Relaxed surfaces of SrLiSb (Pnma)

Miller indices refer to the conventional cell with roughly a = 8.0 Å, b = 4.8 Å, c = 8.4 Å. A slab's termination, or an adsorbate's site, needn't be the most stable one. Unless it was free, the lattice is the bulk crystal's, which may come from another functional.

A (101) slab (8 Li, 8 Sb and 8 Sr atoms), relaxed in r2SCAN+rVV10:
24
Lattice="4.8114 0 0 0 11.6431 0 0 0 24.8955" pbc="T T F"
Sr 3.609 1.924 7.747
Sb 1.203 11.262 7.873
Sr 1.203 8.056 7.973
Li 3.609 5.57 8.455
Sb 1.203 4.329 8.66
Li 3.609 10.565 8.993
Li 1.203 1.609 9.993
Sb 3.609 7.882 10.235
Li 1.203 6.43 10.846
Sr 3.609 4.229 11.236
Sr 1.203 10.226 11.251
Sb 3.609 0.96 11.45
Sb 1.203 5.15 13.446
Sr 3.609 7.527 13.645
Sr 1.203 1.88 13.66
Li 3.609 11.322 14.049
Sb 1.203 9.87 14.661
Li 3.609 4.501 14.903
Li 1.203 7.187 15.903
Sb 3.609 1.781 16.235
Li 1.203 0.54 16.44
Sr 3.609 9.697 16.922
Sb 3.609 6.491 17.022
Sr 1.203 4.185 17.148

A (210) slab (16 Li, 16 Sb and 16 Sr atoms), relaxed in r2SCAN+rVV10:
48
Lattice="8.4342 0 0 0 12.5309 0 0 0 26.5148" pbc="T T F"
Sb 7.512 2.989 7.805
Sb 5.14 9.255 7.805
Sr 5.875 5.966 7.889
Sr 6.776 12.232 7.889
Li 4.939 2.599 8.593
Li 7.713 8.865 8.593
Li 0.697 4.917 8.898
Li 3.52 11.183 8.898
Sr 1.665 1.691 9.401
Sr 2.552 7.957 9.401
Sb 3.394 4.646 9.597
Sb 0.823 10.911 9.597
Sb 4.919 0.492 10.663
Sb 7.733 6.757 10.663
Sr 6.696 3.481 11.01
Sr 5.955 9.747 11.01
Li 4.859 6.158 11.476
Li 7.792 12.424 11.476
Li 3.57 2.7 11.876
Li 0.647 8.966 11.876
Sr 1.76 5.365 12.495
Sr 2.457 11.63 12.495
Sb 0.786 2.056 12.675
Sb 3.431 8.321 12.675
Sb 5.003 4.21 13.84
Sb 7.648 10.475 13.84
Sr 5.977 0.901 14.02
Sr 6.674 7.166 14.02
Li 7.787 3.565 14.639
Li 4.864 9.831 14.639
Li 0.642 0.107 15.039
Li 3.575 6.373 15.039
Sr 2.479 2.784 15.505
Sr 1.738 9.05 15.505
Sb 0.701 5.774 15.852
Sb 3.516 12.039 15.852
Sb 7.612 1.62 16.918
Sb 5.04 7.885 16.918
Sr 5.883 4.574 17.114
Sr 6.769 10.84 17.114
Li 4.914 1.348 17.617
Li 7.737 7.614 17.617
Li 0.722 3.666 17.922
Li 3.496 9.931 17.922
Sr 1.658 0.299 18.626
Sr 2.559 6.564 18.626
Sb 3.294 3.276 18.709
Sb 0.923 9.542 18.709

A (100) slab (8 Li, 8 Sb and 8 Sr atoms), relaxed in r2SCAN+rVV10:
24
Lattice="4.8114 0 0 0 8.4342 0 0 0 31.4015" pbc="T T F"
Sr 1.203 1.643 7.999
Li 1.203 5.099 8.994
Sb 3.609 3.362 9.308
Sb 1.203 7.684 10.004
Li 3.609 0.571 10.419
Sr 3.609 5.965 11.57
Sr 1.203 2.407 11.753
Li 1.203 7.772 12.993
Sb 3.609 0.798 13.517
Sb 1.203 4.984 13.87
Li 3.609 3.574 14.404
Sr 3.609 6.663 15.645
Sr 1.203 1.771 15.757
Li 1.203 4.86 16.998
Sb 3.609 3.45 17.532
Sb 1.203 7.636 17.885
Li 3.609 0.662 18.408
Sr 3.609 6.027 19.649
Sr 1.203 2.469 19.831
Li 1.203 7.863 20.982
Sb 3.609 0.75 21.397
Sb 1.203 5.073 22.094
Li 3.609 3.335 22.407
Sr 3.609 6.791 23.403

A (102) slab (24 Li, 24 Sb and 24 Sr atoms), relaxed in r2SCAN+rVV10:
72
Lattice="9.6227 0 0 0 18.1339 0 0 0 26.6545" pbc="T T F"
Li 8.368 15.137 7.928
Li 5.951 17.816 8.019
Sr 3.571 2.632 8.231
Sr 8.453 2.606 8.205
Li 8.427 10.438 8.448
Li 3.596 10.449 8.486
Sb 8.364 17.619 9.141
Sr 8.415 6.803 9.238
Sr 3.611 6.816 9.255
Sb 1.192 9.047 9.312
Sb 6.022 9.055 9.32
Sb 3.652 17.767 9.31
Sb 6.028 4.212 9.623
Sb 1.188 4.226 9.668
Li 1.191 11.786 9.689
Li 6.017 11.789 9.655
Sb 8.429 13.105 9.666
Sb 3.593 12.94 9.876
Sr 1.398 15.336 9.918
Sr 5.841 15.233 10.108
Sr 1.199 1.089 11.14
Sr 6.028 1.141 11.182
Li 8.438 4.195 11.347
Li 3.589 4.191 11.358
Li 1.201 7.198 11.458
Li 6.014 7.238 11.478
Sr 3.605 10.013 11.696
Sr 8.421 9.995 11.685
Li 8.395 17.188 12.158
Li 3.637 17.294 12.213
Sb 3.594 6.758 12.774
Sb 8.434 6.769 12.771
Sr 8.44 13.659 12.972
Sr 3.588 13.622 13.07
Sb 1.198 16.171 13.235
Sb 6.021 16.136 13.293
Sb 3.602 1.998 13.361
Sb 8.425 1.963 13.419
Sr 6.035 4.512 13.584
Sr 1.183 4.475 13.682
Sb 1.188 11.365 13.883
Sb 6.029 11.376 13.88
Li 5.986 0.84 14.441
Li 1.228 0.946 14.496
Sr 1.202 8.139 14.969
Sr 6.018 8.121 14.959
Li 3.608 10.896 15.176
Li 8.421 10.936 15.196
Li 1.185 13.939 15.307
Li 6.034 13.943 15.297
Sr 3.595 16.993 15.472
Sr 8.424 17.045 15.514
Sr 3.782 2.901 16.546
Sr 8.224 2.797 16.736
Sb 6.03 5.194 16.779
Sb 1.194 5.029 16.988
Li 3.606 6.345 17
Li 8.431 6.348 16.965
Sb 3.595 13.922 17.031
Sb 8.435 13.908 16.987
Sb 5.971 0.366 17.345
Sb 3.601 9.079 17.334
Sb 8.431 9.087 17.342
Sr 1.208 11.331 17.416
Sr 6.011 11.318 17.4
Sb 1.259 0.515 17.514
Li 1.196 7.696 18.207
Li 6.027 7.685 18.169
Sr 1.17 15.528 18.449
Sr 6.051 15.502 18.423
Li 3.671 0.318 18.635
Li 1.255 2.996 18.726

A (013) slab (20 Li, 20 Sb and 20 Sr atoms), relaxed in r2SCAN+rVV10:
60
Lattice="8.0266 0 0 0 16.7176 0 0 0 25.72" pbc="T T F"
Li 0.739 6.858 7.23
Li 3.274 15.217 7.23
Sb 1.691 4.454 7.828
Sb 2.322 12.813 7.828
Sr 7.933 1.715 7.926
Sr 4.107 10.074 7.926
Li 6.937 4.994 8.093
Sb 6.309 7.715 8.092
Li 5.103 13.353 8.093
Sb 5.731 16.073 8.092
Sr 3.882 2.055 8.505
Sr 0.132 10.414 8.505
Sr 3.891 6.004 9.78
Sr 0.123 14.363 9.78
Li 1.192 3.428 10.376
Sb 6.152 3.487 10.399
Li 2.821 11.786 10.376
Sb 5.888 11.846 10.399
Sb 1.67 0.595 10.458
Sb 2.344 8.954 10.458
Li 6.644 0.601 10.585
Li 5.395 8.96 10.585
Sr 8.018 6.477 10.741
Sr 4.022 14.836 10.741
Sr 3.911 1.92 12.595
Sr 0.102 10.279 12.595
Sb 2.164 4.833 12.69
Sb 1.849 13.191 12.69
Li 2.93 7.524 12.846
Li 1.083 15.883 12.846
Li 5.096 5.039 12.874
Li 6.944 13.398 12.874
Sb 5.862 7.731 13.03
Sb 6.178 16.09 13.03
Sr 7.925 2.284 13.125
Sr 4.115 10.643 13.125
Sr 0.008 6.086 14.979
Sr 4.005 14.445 14.979
Li 2.631 3.604 15.135
Li 1.382 11.963 15.135
Sb 2.139 0.717 15.321
Li 5.206 0.777 15.344
Sb 5.683 3.61 15.262
Sb 1.874 9.076 15.321
Li 6.834 9.136 15.344
Sb 6.357 11.969 15.262
Sr 4.136 6.56 15.94
Sr 7.904 14.918 15.94
Sr 7.895 2.15 17.215
Sr 4.145 10.508 17.215
Sb 1.717 4.849 17.628
Li 1.09 7.57 17.627
Sb 2.296 13.208 17.628
Li 2.924 15.928 17.627
Sr 3.92 2.49 17.794
Sr 0.093 10.848 17.794
Sb 6.335 8.109 17.892
Sb 5.705 16.468 17.892
Li 7.287 5.706 18.49
Li 4.753 14.064 18.49
